Relaxed surfaces of HfW2BaO6 (Amm2)

Miller indices refer to the conventional cell with roughly a = 6.7 Å, b = 8.7 Å, c = 5.0 Å. A slab's termination, or an adsorbate's site, needn't be the most stable one. Unless it was free, the lattice is the bulk crystal's, which may come from another functional.

A (100) slab (4 Ba, 4 Hf, 24 O and 8 W atoms), relaxed in r2SCAN:
40
Lattice="5.0239 0 0 0 8.6656 0 0 0 29.2203" pbc="T T F"
Ba 3.337 0 8.21
O 1.695 0 9.999
O 4.154 1.46 9.989
O 1.649 2.799 9.994
O 4.273 4.333 9.991
O 1.649 5.866 9.994
O 4.154 7.206 9.989
W 0.011 2.896 11.233
Hf 2.527 4.333 11.179
W 0.011 5.77 11.233
Hf 0 0 11.316
W 2.495 1.46 11.283
W 2.495 7.206 11.283
O 4.159 1.511 12.544
O 1.652 2.87 12.516
O 4.236 4.333 12.492
O 1.652 5.795 12.516
O 4.159 7.155 12.544
O 1.719 0 12.565
Ba 3.36 0 14.639
Ba 0.848 4.333 14.581
O 1.724 0 16.728
O 4.164 1.462 16.704
O 1.647 2.822 16.677
O 4.231 4.333 16.655
O 1.647 5.844 16.677
O 4.164 7.203 16.704
W 5.007 2.873 17.938
Hf 2.512 4.333 17.905
W 5.007 5.793 17.938
Hf 0.015 0 18.042
W 2.523 1.437 17.987
W 2.523 7.228 17.987
O 1.761 0 19.23
O 4.161 1.533 19.226
O 1.642 2.873 19.232
O 4.207 4.333 19.221
O 1.642 5.792 19.232
O 4.161 7.132 19.226
Ba 0.825 4.333 21.01

A (100) slab (2 Ba, 2 Hf, 12 O and 4 W atoms), relaxed in r2SCAN with the first 7 atoms held:
20
Lattice="5.0239 0 0 -2.512 4.3328 0 0 0 27.1406" pbc="T T F"
Hf 0.008 0 11.255
W 2.508 1.45 11.255
W -0.004 2.882 11.255
O 1.724 0 12.526
O 4.159 1.489 12.53
O 1.647 2.844 12.53
Ba 3.356 0 14.61
Ba 3.351 0 7.984
O 1.73 0 9.973
O 4.153 1.478 9.969
O 1.641 2.855 9.969
O 1.704 0 16.619
O 4.147 1.488 16.616
O 1.635 2.844 16.616
Hf 5.014 0 17.95
W 2.493 1.45 17.885
W -0.019 2.883 17.885
O 1.75 0 19.079
O 4.123 1.519 19.079
O 1.611 2.814 19.079

A (131) slab (5 Ba, 5 Hf, 30 O and 10 W atoms), relaxed in r2SCAN with the first 17 atoms held:
50
Lattice="8.3825 0 0 -3.866 7.4272 0 0 0 27.6025" pbc="T T F"
O 1.153 4.429 11.7
O -0.31 1.98 11.774
Ba 2.336 2.026 11.807
O 2.658 6.853 11.772
O -0.889 5.671 12.592
O 4.482 0.667 12.664
O 6.038 3.217 12.663
W -0.857 2.262 13.763
Hf 0.655 4.749 13.763
W 2.154 7.221 13.753
O 8.03 0.268 14.046
O 1.153 2.692 14.119
O 2.701 5.246 14.12
Ba 5.347 5.293 14.153
O 5.988 1.51 14.938
O -0.889 3.934 15.01
O 0.666 6.484 15.009
O -2.412 4.642 7.94
Hf -0.854 5.649 9.034
W 5.985 3.126 9.106
W 4.596 0.764 9.154
O 6.593 1.154 9.313
O -0.42 3.614 9.405
O 1.173 6.147 9.362
Ba 3.774 6.091 9.485
O 4.434 2.526 10.228
O -0.882 7.374 10.221
O -2.407 4.866 10.386
Hf 6.035 1.482 11.443
W -0.862 3.968 11.413
W 0.633 6.412 11.41
Hf 7.522 0.6 16.098
W 0.661 3.071 16.118
W 2.155 5.503 16.119
O 1.173 1.078 16.449
O 4.169 5.988 16.418
O 2.652 3.524 16.47
Ba 3.865 1.13 16.616
O -0.832 2.327 17.334
O 2.154 7.17 17.32
O 0.679 4.74 17.36
W 0.66 1.404 18.422
W 3.648 6.275 18.396
Hf 2.251 3.803 18.578
O 4.295 4.363 18.649
O 2.593 1.732 18.72
O -2.834 6.864 18.816
Ba -1.565 4.519 18.867
O 0.486 2.875 19.574
O 2.384 5.732 19.598

A (031) slab (5 Ba, 5 Hf, 30 O and 10 W atoms), relaxed in r2SCAN with the first 14 atoms held:
50
Lattice="6.7102 0 0 0 8.6927 0 0 0 27.4964" pbc="T T F"
Ba 3.355 5.766 12.084
W 0 1.422 12.908
Hf 0 4.313 12.919
W 0 7.223 12.919
O 1.275 8.665 13.698
O 5.435 8.665 13.698
O 1.271 2.825 13.775
O 5.439 2.825 13.775
O 1.275 5.812 13.775
O 5.435 5.812 13.775
Ba 3.355 1.41 14.588
W 0 2.868 15.423
W 0 5.759 15.412
Hf 0 8.65 15.424
Hf 0 4.361 7.901
W 0 1.312 8.033
W 0 7.333 8.063
O 1.434 8.681 8.561
O 5.276 8.681 8.561
O 1.258 2.862 8.682
O 5.452 2.862 8.682
O 1.242 5.805 8.71
O 5.468 5.805 8.71
Ba 3.355 1.537 9.576
W 0 2.903 10.383
W 0 5.758 10.375
Hf 0 8.664 10.454
O 1.263 4.322 11.173
O 5.447 4.322 11.173
O 1.267 1.473 11.251
O 5.443 1.473 11.251
O 1.263 7.18 11.258
O 5.448 7.18 11.258
O 1.237 4.307 16.244
O 5.473 4.307 16.244
O 1.265 1.452 16.251
O 5.445 1.452 16.251
O 1.253 7.165 16.254
O 5.458 7.165 16.254
Ba 3.355 5.759 17.191
W 0 1.39 17.907
W 0 7.201 17.923
Hf 0 4.293 18.046
O 1.238 8.652 18.597
O 5.472 8.652 18.597
O 1.263 2.704 18.688
O 5.447 2.704 18.688
O 1.25 5.884 18.657
O 5.46 5.884 18.657
Ba 3.355 1.338 19.193
